Relaxed point defects in Ca2Au2Bi (P4/mbm)

Each is one defect in a periodic cell, named by the atoms that it adds and removes. Nearby atoms may have rearranged, and its site needn't be the most stable one. Unless it was free, the lattice is the bulk crystal's, which may come from another functional.

One Ca vacancy (Au24Bi12Ca23), relaxed in r2SCAN+rVV10:
59
Lattice="-8.2129 -8.2129 0 0 8.2129 10.9234 -16.4259 16.4259 21.8467" pbc="T T T"
Au -5.16 -1.054 3.367
Au -3.141 0.965 3.711
Ca -6.751 -2.645 5.396
Ca -5.6 1.311 5.433
Ca -1.348 2.758 5.369
Au -7.217 3.125 7.238
Bi -4.105 4.09 7.24
Bi -8.23 0.001 7.325
Au -0.982 5.102 7.327
Ca -5.558 1.532 9.131
Ca -2.796 6.72 9.131
Ca -9.561 2.758 9.196
Ca -6.751 5.568 9.168
Au -11.354 0.965 10.853
Au -7.122 3.252 11.139
Bi -12.352 4.103 11.064
Au -9.068 5.197 11.139
Bi -8.17 8.15 11.142
Au -5.16 7.159 11.197
Ca -13.71 1.499 12.744
Ca -9.669 2.65 12.744
Ca -10.996 6.802 12.744
Au -9.068 5.197 14.349
Bi -8.17 8.15 14.346
Bi -12.352 4.103 14.424
Au -15.462 3.096 14.582
Au -11.332 9.2 14.569
Au -13.309 7.223 14.671
Ca -15.017 5.515 16.376
Ca -10.788 6.762 16.357
Ca -13.77 9.744 16.357
Ca -9.677 10.856 16.405
Au -13.3 7.233 18.075
Bi -16.443 8.214 18.163
Au -15.43 11.337 18.25
Bi -12.318 12.302 18.248
Au -9.195 13.315 18.161
Au -11.327 9.206 18.309
Ca -17.889 10.856 20.007
Ca -15.017 13.728 20.035
Ca -13.813 9.524 20.055
Ca -10.788 14.975 20.054
Au -13.309 15.436 21.741
Au -19.545 9.2 21.842
Au -15.462 11.309 21.829
Au -17.436 13.284 21.829
Bi -16.429 16.393 21.987
Bi -20.595 12.362 22.065
Ca -17.859 10.886 23.667
Ca -15.004 13.741 23.667
Ca -19.033 15.035 23.667
Ca -13.731 17.749 23.667
Au -23.548 11.465 25.272
Bi -20.595 12.362 25.27
Bi -16.429 16.393 25.347
Au -17.436 13.284 25.506
Ca -19.222 14.933 27.28
Au -19.539 17.419 29.025
Au -21.513 15.446 29.26

One Au vacancy (Au23Bi12Ca24), relaxed in r2SCAN+rVV10:
59
Lattice="-8.2129 -8.2129 0 0 8.2129 10.9234 -16.4259 16.4259 21.8467" pbc="T T T"
Au -5.094 -0.987 3.705
Au -3.122 0.984 3.691
Ca -5.565 1.474 5.472
Ca -1.412 2.695 5.457
Au -0.99 5.09 7.331
Bi -8.196 -0.006 7.434
Au -7.229 3.126 7.351
Bi -4.104 4.109 7.432
Ca -5.511 1.429 9.113
Ca -9.676 2.644 9.115
Ca -6.752 5.567 9.115
Ca -2.704 6.793 9.1
Bi -8.211 0.008 10.923
Au -11.448 0.871 10.923
Au -7.228 3.129 10.923
Bi -12.312 4.109 10.923
Bi -4.116 4.181 10.923
Au -9.19 5.091 10.923
Bi -8.139 8.203 10.923
Ca -13.739 1.403 12.747
Ca -9.676 2.644 12.731
Ca -6.752 5.567 12.732
Ca -10.89 6.809 12.734
Bi -12.326 4.123 14.413
Bi -8.211 8.216 14.415
Au -15.442 3.116 14.516
Au -9.194 5.09 14.495
Au -13.306 7.226 14.586
Au -11.331 9.201 14.607
Ca -15.019 5.514 16.381
Ca -10.845 6.754 16.375
Ca -13.778 9.687 16.375
Ca -9.625 10.908 16.39
Au -13.307 7.226 18.141
Au -11.335 9.197 18.156
Au -15.442 11.329 18.254
Au -9.194 13.303 18.275
Bi -16.423 8.216 18.355
Bi -12.326 12.336 18.357
Ca -13.739 9.616 20.023
Ca -17.868 10.877 20.041
Ca -14.991 13.754 20.037
Ca -10.89 15.022 20.036
Au -19.55 9.196 21.847
Au -15.433 11.327 21.847
Au -17.419 13.312 21.847
Au -13.307 15.439 21.847
Ca -21.937 9.642 23.658
Ca -17.868 10.877 23.652
Ca -14.991 13.754 23.656
Ca -19.13 15.006 23.67
Bi -20.53 12.322 25.338
Bi -16.409 16.42 25.336
Au -23.655 11.339 25.419
Au -17.416 13.303 25.439
Ca -23.232 13.726 27.312
Ca -19.058 14.967 27.319
Au -21.519 15.439 29.107
Au -19.544 17.414 29.086

One Bi vacancy (Au24Bi11Ca24), relaxed in r2SCAN+rVV10:
59
Lattice="-8.2129 -8.2129 0 0 8.2129 10.9234 -16.4259 16.4259 21.8467" pbc="T T T"
Bi -4.106 -4.106 0
Au -5.053 -1.021 3.637
Au -3.146 1.012 3.659
Ca -6.87 -2.575 5.453
Ca -5.638 1.342 5.453
Bi -4.106 4.106 7.092
Au -7.201 3.146 7.265
Au -1.012 5.067 7.265
Bi -8.213 0 7.438
Ca -5.584 1.41 9.111
Ca -9.623 2.629 9.111
Ca -6.765 5.522 9.093
Ca -2.629 6.803 9.111
Au -11.337 0.999 10.923
Au -7.214 3.124 10.923
Bi -12.319 4.106 10.923
Au -9.221 5.073 10.923
Au -5.073 7.204 10.923
Bi -8.213 8.213 10.923
Ca -9.623 2.629 12.736
Ca -13.735 1.448 12.753
Ca -6.765 5.522 12.753
Ca -10.904 6.765 12.753
Bi -8.213 8.213 14.357
Au -15.405 3.16 14.56
Au -9.234 5.053 14.56
Au -13.28 7.201 14.582
Au -11.372 9.234 14.56
Bi -12.319 4.106 14.755
Ca -15.083 5.638 16.394
Ca -10.788 6.87 16.376
Ca -13.851 9.555 16.394
Ca -9.555 10.788 16.376
Bi -12.319 12.319 18.015
Au -13.266 7.192 18.21
Au -11.359 9.225 18.188
Au -15.405 11.372 18.21
Au -9.234 13.266 18.21
Bi -16.426 8.213 18.413
Ca -13.735 9.661 20.017
Ca -17.874 10.904 20.017
Ca -15.015 13.797 20.034
Ca -10.904 14.978 20.017
Au -19.566 9.221 21.847
Au -15.417 11.353 21.847
Au -17.425 13.302 21.847
Au -13.302 15.426 21.847
Ca -22.01 9.623 23.659
Ca -17.874 10.904 23.677
Ca -15.015 13.797 23.659
Ca -19.055 15.015 23.659
Bi -16.426 16.426 25.332
Au -23.627 11.359 25.505
Au -17.438 13.28 25.505
Bi -20.532 12.319 25.678
Ca -19.001 15.083 27.317
Ca -17.768 19.001 27.317
Au -21.493 15.414 29.111
Au -19.585 17.447 29.133
